Relaxed structures from a DFT study of CH3 adsorbed on Al/Ni-terminated NiAl(110) precovered with 6.4 CH per nm²

They can include metastable forms and reference structures, such as a clean host or a free molecule. Learned potentials proposed many of the starting structures, and made any amorphous part.

A slab (Al32C7H9Ni32), relaxed in rev-vdW-DF2 with the first 32 atoms held:
80
Lattice="9.9787 0 0 -3.3262 9.408 0 0 0 22.5" pbc="T T F"
Ni 0 0 6
Al 2.495 0 6
Ni 4.989 0 6
Al 7.484 0 6
Al -0.832 2.352 6
Ni 1.663 2.352 6
Al 4.158 2.352 6
Ni 6.652 2.352 6
Ni -1.663 4.704 6
Al 0.832 4.704 6
Ni 3.326 4.704 6
Al 5.821 4.704 6
Al -2.495 7.056 6
Ni 0 7.056 6
Al 2.495 7.056 6
Ni 4.989 7.056 6
Al 0.832 1.176 8.037
Ni 3.326 1.176 8.037
Al 5.821 1.176 8.037
Ni 8.316 1.176 8.037
Ni 0 3.528 8.037
Al 2.495 3.528 8.037
Ni 4.989 3.528 8.037
Al 7.484 3.528 8.037
Al -0.832 5.88 8.037
Ni 1.663 5.88 8.037
Al 4.158 5.88 8.037
Ni 6.653 5.88 8.037
Ni -1.663 8.232 8.037
Al 0.832 8.232 8.037
Ni 3.326 8.232 8.037
Al 5.821 8.232 8.037
Al -0.83 2.349 9.996
Al 4.152 2.346 10.03
Al 5.824 4.697 10.049
Al 2.513 7.045 10.024
Al -2.492 7.058 9.993
Ni 0.023 0.031 10.084
Ni 6.646 2.342 10.09
Ni 1.662 2.352 10.111
Ni -1.634 4.709 10.062
Al 0.839 4.714 10.077
Ni 3.313 4.681 10.126
Ni 0.032 7.049 10.074
Ni 4.981 7.043 10.083
Al -0.825 9.407 10.055
Ni 1.654 9.388 10.097
Al 4.161 9.395 10.07
Ni -1.813 8.054 12.048
Ni 3.587 1.268 12.125
Ni 8.374 1.466 12.083
Ni 4.915 3.267 12.14
Ni -0.277 3.438 12.055
Ni 1.834 6.077 12.137
Ni 6.744 6.105 12.057
Ni 3.213 8 12.142
Al 0.743 8.268 12.139
Al 5.985 1.049 12.18
Al 2.244 3.638 12.241
Al 7.33 3.647 12.162
Al 4.286 5.764 12.187
Al -0.784 5.862 12.177
Al 5.74 8.338 12.157
Al 1.064 1.032 12.262
C 7.551 0.01 13.054
C 5.843 4.713 13.073
C 0.68 4.785 13.053
C -0.72 9.284 13.089
C -0.266 2.024 13.301
C 3.567 2.705 13.348
C 3.064 6.617 13.926
H 0.747 4.7 14.152
H 5.851 4.766 14.176
H -0.808 9.302 14.187
H 4.271 9.405 14.158
H 3.887 5.989 14.328
H -0.412 2.157 14.383
H 3.704 2.583 14.432
H 2.146 6.212 14.372
H 3.221 7.618 14.353

A slab (Al32C7H9Ni32), relaxed in rev-vdW-DF2 with the first 32 atoms held:
80
Lattice="9.9787 0 0 -3.3262 9.408 0 0 0 22.5" pbc="T T F"
Ni 0 0 6
Al 2.495 0 6
Ni 4.989 0 6
Al 7.484 0 6
Al -0.832 2.352 6
Ni 1.663 2.352 6
Al 4.158 2.352 6
Ni 6.652 2.352 6
Ni -1.663 4.704 6
Al 0.832 4.704 6
Ni 3.326 4.704 6
Al 5.821 4.704 6
Al -2.495 7.056 6
Ni 0 7.056 6
Al 2.495 7.056 6
Ni 4.989 7.056 6
Al 0.832 1.176 8.037
Ni 3.326 1.176 8.037
Al 5.821 1.176 8.037
Ni 8.316 1.176 8.037
Ni 0 3.528 8.037
Al 2.495 3.528 8.037
Ni 4.989 3.528 8.037
Al 7.484 3.528 8.037
Al -0.832 5.88 8.037
Ni 1.663 5.88 8.037
Al 4.158 5.88 8.037
Ni 6.653 5.88 8.037
Ni -1.663 8.232 8.037
Al 0.832 8.232 8.037
Ni 3.326 8.232 8.037
Al 5.821 8.232 8.037
Al 4.151 2.349 10.023
Al 9.132 2.339 10.038
Al 0.838 4.706 10.036
Al 2.504 7.051 10.012
Al 7.481 7.056 10.019
Al 4.157 9.406 10.044
Ni 0.032 0.029 10.102
Ni 1.65 2.324 10.068
Ni 6.656 2.357 10.105
Ni -1.649 4.711 10.053
Ni 3.311 4.702 10.099
Al 5.819 4.706 10.053
Ni 0.013 7.044 10.085
Ni 4.976 7.046 10.113
Al -0.82 9.402 10.058
Ni 1.67 9.389 10.113
Ni -0.146 3.589 11.986
Ni 1.702 5.94 12.005
Ni 3.615 1.266 12.113
Ni 4.961 3.251 12.117
Al 2.304 3.568 12.146
Ni 6.596 6.207 12.118
Ni -1.945 8.131 12.109
Al 0.713 8.258 12.135
Al 5.65 8.419 12.141
Al 6.02 1.063 12.175
Al 7.359 3.723 12.179
Al 4.222 5.737 12.202
Al -0.734 5.855 12.178
Ni 3.163 7.979 12.155
Al 1.085 1.067 12.279
Ni 8.466 1.599 12.3
C 7.521 0.051 13.1
C 5.804 4.717 13.1
C -0.722 9.306 13.104
C -0.059 2.259 13.335
C 3.608 2.719 13.327
C -2.05 6.708 13.348
C 2.875 6.463 13.841
H 1.917 5.97 14.112
H 5.812 4.711 14.203
H -0.747 9.327 14.205
H 4.2 9.401 14.202
H 3.658 5.855 14.339
H 2.885 7.443 14.341
H -0.087 2.485 14.41
H 3.729 2.62 14.415
H -2.172 6.798 14.436

A slab (Al32C7H9Ni32), relaxed in rev-vdW-DF2 with the first 32 atoms held:
80
Lattice="9.9787 0 0 -3.3262 9.408 0 0 0 22.5" pbc="T T F"
Ni 0 0 6
Al 2.495 0 6
Ni 4.989 0 6
Al 7.484 0 6
Al -0.832 2.352 6
Ni 1.663 2.352 6
Al 4.158 2.352 6
Ni 6.652 2.352 6
Ni -1.663 4.704 6
Al 0.832 4.704 6
Ni 3.326 4.704 6
Al 5.821 4.704 6
Al -2.495 7.056 6
Ni 0 7.056 6
Al 2.495 7.056 6
Ni 4.989 7.056 6
Al 0.832 1.176 8.037
Ni 3.326 1.176 8.037
Al 5.821 1.176 8.037
Ni 8.316 1.176 8.037
Ni 0 3.528 8.037
Al 2.495 3.528 8.037
Ni 4.989 3.528 8.037
Al 7.484 3.528 8.037
Al -0.832 5.88 8.037
Ni 1.663 5.88 8.037
Al 4.158 5.88 8.037
Ni 6.653 5.88 8.037
Ni -1.663 8.232 8.037
Al 0.832 8.232 8.037
Ni 3.326 8.232 8.037
Al 5.821 8.232 8.037
Al -0.831 2.35 9.995
Al 4.152 2.382 10.005
Al -2.495 7.061 10.012
Al 2.499 7.06 10.023
Al 2.483 0.004 10.056
Ni 5.007 0.01 10.064
Al 7.475 0.005 10.055
Ni 1.678 2.371 10.095
Ni 6.624 2.369 10.079
Al 0.826 4.706 10.059
Ni 3.325 4.73 10.13
Al 5.805 4.697 10.081
Ni 8.275 4.696 10.069
Ni 0.004 7.059 10.086
Ni 4.991 7.057 10.108
Ni 6.625 9.377 10.084
Ni 3.426 1.325 12
Ni 8.454 1.359 12.046
Al 5.881 1.135 12.134
Ni -0.104 3.311 12.064
Ni 6.91 5.968 12.07
Ni 1.721 6.141 12.125
Ni -1.74 7.952 12.123
Ni 3.057 8.142 12.11
Al 0.903 1.077 12.168
Ni 4.776 3.322 12.165
Al 7.412 3.542 12.191
Al -0.698 5.771 12.163
Al 4.396 5.777 12.23
Al 0.661 8.348 12.181
Al 2.363 3.64 12.253
Al 5.58 8.38 12.264
C 2.432 0.021 13.059
C 7.357 0.126 13.078
C 5.942 4.612 13.062
C 0.783 4.712 13.073
C 3.067 6.706 13.332
C 6.893 7.379 13.32
C 3.47 3.156 14.035
H 2.454 0.067 14.162
H 7.435 0.105 14.178
H 0.798 4.656 14.175
H 5.848 4.698 14.158
H 2.694 2.477 14.425
H 4.431 2.733 14.358
H 2.929 6.84 14.415
H 7.027 7.24 14.402
H 3.369 4.149 14.504

A slab (Al32C7H9Ni32), relaxed in rev-vdW-DF2 with the first 32 atoms held:
80
Lattice="9.9787 0 0 -3.3262 9.408 0 0 0 22.5" pbc="T T F"
Ni 0 0 6
Al 2.495 0 6
Ni 4.989 0 6
Al 7.484 0 6
Al -0.832 2.352 6
Ni 1.663 2.352 6
Al 4.158 2.352 6
Ni 6.652 2.352 6
Ni -1.663 4.704 6
Al 0.832 4.704 6
Ni 3.326 4.704 6
Al 5.821 4.704 6
Al -2.495 7.056 6
Ni 0 7.056 6
Al 2.495 7.056 6
Ni 4.989 7.056 6
Al 0.832 1.176 8.037
Ni 3.326 1.176 8.037
Al 5.821 1.176 8.037
Ni 8.316 1.176 8.037
Ni 0 3.528 8.037
Al 2.495 3.528 8.037
Ni 4.989 3.528 8.037
Al 7.484 3.528 8.037
Al -0.832 5.88 8.037
Ni 1.663 5.88 8.037
Al 4.158 5.88 8.037
Ni 6.653 5.88 8.037
Ni -1.663 8.232 8.037
Al 0.832 8.232 8.037
Ni 3.326 8.232 8.037
Al 5.821 8.232 8.037
Al 7.49 0.001 10.018
Al -0.822 2.331 10.047
Al 4.157 2.346 10.036
Al 0.831 4.697 10.011
Ni 3.336 4.732 10.047
Al 5.832 4.709 10.028
Al 2.507 7.059 10.048
Al -0.81 9.392 10.015
Ni 1.642 2.315 10.062
Ni 6.687 2.376 10.074
Ni 8.313 4.693 10.135
Al -2.476 7.046 10.065
Ni -0.008 7.036 10.141
Ni 5.016 7.05 10.102
Ni -3.297 9.383 10.112
Ni 1.668 9.407 10.107
Ni 3.309 1.13 12.01
Ni 4.909 3.629 11.999
Ni 8.325 0.881 12.104
Al 2.557 3.464 12.086
Ni 0.194 3.661 12.101
Ni 1.555 5.661 12.108
Ni 3.574 8.348 12.113
Al 0.795 1.246 12.153
Al 5.739 1.336 12.156
Ni 6.357 5.594 12.247
Al 3.991 5.929 12.201
Al -1.051 5.986 12.245
Al 5.981 8.102 12.167
Al 1.006 8.161 12.185
Ni -1.439 8.458 12.154
Al 7.731 3.327 12.257
C -0.678 2.234 13.122
C 2.513 7.046 13.104
C 7.406 7.055 13.091
C 6.973 0.383 13.332
C 6.231 4.021 13.316
C 0.287 5.053 13.357
C -0.123 9.192 13.835
H 3.365 0.851 14.1
H -0.768 2.289 14.217
H 7.48 7.036 14.193
H 2.467 7.077 14.205
H 0.715 8.652 14.324
H 7.125 0.298 14.418
H 6.031 4.007 14.397
H 0.449 4.926 14.437
H -1.036 8.866 14.355

A slab (Al32C7H9Ni32), relaxed in rev-vdW-DF2 with the first 32 atoms held:
80
Lattice="9.9787 0 0 -3.3262 9.408 0 0 0 22.5" pbc="T T F"
Ni 0 0 6
Al 2.495 0 6
Ni 4.989 0 6
Al 7.484 0 6
Al -0.832 2.352 6
Ni 1.663 2.352 6
Al 4.158 2.352 6
Ni 6.652 2.352 6
Ni -1.663 4.704 6
Al 0.832 4.704 6
Ni 3.326 4.704 6
Al 5.821 4.704 6
Al -2.495 7.056 6
Ni 0 7.056 6
Al 2.495 7.056 6
Ni 4.989 7.056 6
Al 0.832 1.176 8.037
Ni 3.326 1.176 8.037
Al 5.821 1.176 8.037
Ni 8.316 1.176 8.037
Ni 0 3.528 8.037
Al 2.495 3.528 8.037
Ni 4.989 3.528 8.037
Al 7.484 3.528 8.037
Al -0.832 5.88 8.037
Ni 1.663 5.88 8.037
Al 4.158 5.88 8.037
Ni 6.653 5.88 8.037
Ni -1.663 8.232 8.037
Al 0.832 8.232 8.037
Ni 3.326 8.232 8.037
Al 5.821 8.232 8.037
Al 4.153 2.346 10.016
Al 9.145 2.352 9.979
Al -2.481 7.054 10.014
Al 2.509 7.05 10.04
Al 2.494 0 10.057
Ni 1.674 2.383 10.079
Ni 6.637 2.361 10.074
Ni -1.63 4.73 10.092
Al 0.844 4.711 10.073
Ni 3.31 4.696 10.119
Al 5.833 4.699 10.062
Ni 0.023 7.018 10.116
Ni 4.99 7.026 10.094
Ni -3.308 9.4 10.058
Ni 1.654 9.384 10.102
Al 4.152 9.397 10.054
Ni 8.455 1.392 12.033
Ni -0.151 3.33 12.042
Ni 3.574 1.292 12.11
Ni 4.968 3.26 12.098
Ni 6.658 6.169 12.099
Ni -1.926 8.136 12.1
Al 5.669 8.364 12.13
Al 0.943 1.12 12.19
Al 5.977 1.059 12.157
Al 2.345 3.598 12.204
Al 7.396 3.613 12.191
Al -0.699 5.784 12.237
Al 4.28 5.754 12.21
Ni 1.799 6.081 12.164
Ni 3.171 8.007 12.181
Al 0.667 8.312 12.165
C 7.512 0.046 13.042
C 0.797 4.654 13.039
C 2.48 0.011 13.101
C 5.872 4.681 13.089
C 3.684 2.702 13.348
C -2.033 6.736 13.343
C 3.07 6.633 13.946
H 7.582 0.079 14.144
H 0.799 4.59 14.142
H 2.477 0.004 14.201
H 5.869 4.683 14.191
H 3.884 5.988 14.341
H 3.816 2.611 14.435
H 2.143 6.232 14.379
H -2.164 6.831 14.431
H 3.24 7.624 14.392

A slab (Al32C6H6Ni32), relaxed in rev-vdW-DF2 with the first 32 atoms held:
76
Lattice="9.9787 0 0 -3.3262 9.408 0 0 0 22.5" pbc="T T F"
Ni 0 0 6
Al 2.495 0 6
Ni 4.989 0 6
Al 7.484 0 6
Al -0.832 2.352 6
Ni 1.663 2.352 6
Al 4.158 2.352 6
Ni 6.652 2.352 6
Ni -1.663 4.704 6
Al 0.832 4.704 6
Ni 3.326 4.704 6
Al 5.821 4.704 6
Al -2.495 7.056 6
Ni 0 7.056 6
Al 2.495 7.056 6
Ni 4.989 7.056 6
Al 0.832 1.176 8.037
Ni 3.326 1.176 8.037
Al 5.821 1.176 8.037
Ni 8.316 1.176 8.037
Ni 0 3.528 8.037
Al 2.495 3.528 8.037
Ni 4.989 3.528 8.037
Al 7.484 3.528 8.037
Al -0.832 5.88 8.037
Ni 1.663 5.88 8.037
Al 4.158 5.88 8.037
Ni 6.653 5.88 8.037
Ni -1.663 8.232 8.037
Al 0.832 8.232 8.037
Ni 3.326 8.232 8.037
Al 5.821 8.232 8.037
Al 7.484 0.005 10.038
Al 4.146 2.358 10.021
Al 0.823 4.698 10.021
Al 2.493 7.058 9.993
Al 7.474 7.055 10.02
Ni 0.043 0.033 10.102
Ni 4.983 0 10.082
Ni 1.655 2.332 10.083
Al 9.129 2.333 10.063
Ni 6.655 2.372 10.089
Ni -1.659 4.709 10.053
Ni 3.295 4.691 10.075
Al 5.799 4.717 10.067
Ni -0.009 7.057 10.066
Ni 4.98 7.057 10.086
Al -0.814 9.403 10.075
Ni 1.686 5.934 11.925
Ni -0.147 3.62 11.991
Ni 3.626 1.247 12.096
Ni 4.973 3.239 12.105
Ni 6.577 6.203 12.108
Ni 3.205 8.031 12.051
Ni -1.944 8.129 12.104
Al 6.027 1.079 12.164
Al 2.291 3.623 12.236
Al 7.344 3.742 12.19
Al 4.157 5.779 12.23
Al -0.722 5.878 12.203
Al 0.791 8.222 12.215
Al 5.654 8.421 12.152
Al 1.105 1.067 12.284
Ni 8.485 1.627 12.37
C 7.518 0.054 13.088
C 5.738 4.743 13.097
C -0.702 9.288 13.091
C 0.008 2.296 13.337
C 3.628 2.689 13.318
C -2.081 6.705 13.344
H 5.754 4.729 14.197
H -0.73 9.318 14.192
H 4.133 9.374 14.186
H -0.01 2.541 14.408
H 3.764 2.582 14.403
H -2.21 6.794 14.431
